Relaxed structures: I4/mmm Ba2PbO4(001) on I4/mmm Ba2SnO4(001)

1 cell of Ba2PbO4(001) on 1 of Ba2SnO4(001), with [100] along [010]; the film is strained by −3.9% and −3.9% in the plane and +3.1% along its normal. The learned potential PET-MAD placed the film on the substrate, for up to three pairs of terminations. DFT then relaxed up to 6 Å on each side of the interface, with the rest of the substrate held and the rest of the film rigid, and the same atoms of each slab alone.

The interface (12 Ba, 24 O, 3 Pb and 3 Sn atoms), relaxed in r2SCAN+rVV10:
42
Lattice="4.1438 0 0 0 4.1438 0 0 0 51.2" pbc="T T F"
O 4.139 0.004 6.684
Ba 2.072 2.072 6.781
O 2.069 0.001 8.726
Sn 4.14 0.001 8.723
O 4.142 2.074 8.726
Ba 2.067 2.071 10.668
O 4.143 0.005 10.792
O 2.072 2.072 13.289
Ba 0 0 13.413
O 2.072 0 15.359
O 0 2.072 15.359
Sn 2.072 2.072 15.359
Ba 0 0 17.306
O 2.072 2.072 17.43
O 0.003 4.142 19.93
Ba 2.074 2.07 20.051
O 0.003 2.07 21.992
Sn 0.003 4.142 21.995
O 2.075 4.141 21.991
Ba 2.074 2.07 23.925
O 0.003 4.142 24.065
O 2.078 2.072 26.515
Ba 0.006 4.14 26.693
O 0.006 2.067 28.71
Pb 2.078 2.07 28.717
O 2.079 4.142 28.711
Ba 0.006 4.141 30.724
O 2.078 2.072 30.924
O 0.006 4.141 33.315
Ba 2.08 2.069 33.514
O 0.011 2.069 35.529
Pb 0.007 4.141 35.529
O 2.078 4.139 35.531
Ba 2.079 2.069 37.546
O 0.007 4.141 37.744
O 2.078 2.076 40.138
Ba 0.001 4.138 40.331
Pb 2.078 2.071 42.346
O 0.005 2.064 42.366
O 2.069 4.142 42.359
Ba 0.006 4.14 44.365
O 2.075 2.073 44.521

The strained slab of I4/mmm Ba2PbO4(001) alone (6 Ba, 12 O and 3 Pb atoms), relaxed in r2SCAN+rVV10:
21
Lattice="4.1438 0 0 0 4.1438 0 0 0 32" pbc="T T F"
O 2.078 2.068 7.004
Ba 0.008 4.141 7.184
O 0.007 2.067 9.171
Pb 2.079 2.068 9.175
O 2.08 4.141 9.171
Ba 0.008 4.14 11.194
O 2.079 2.069 11.389
O 0.008 4.14 13.784
Ba 2.082 2.068 13.982
O 0.013 2.069 15.998
Pb 0.008 4.14 15.998
O 2.08 4.139 15.999
Ba 2.081 2.068 18.014
O 0.008 4.141 18.213
O 2.08 2.076 20.607
Ba 0.003 4.138 20.8
O 0.007 2.063 22.834
Pb 2.079 2.07 22.815
O 2.071 4.142 22.827
Ba 0.008 4.139 24.834
O 2.077 2.072 24.99
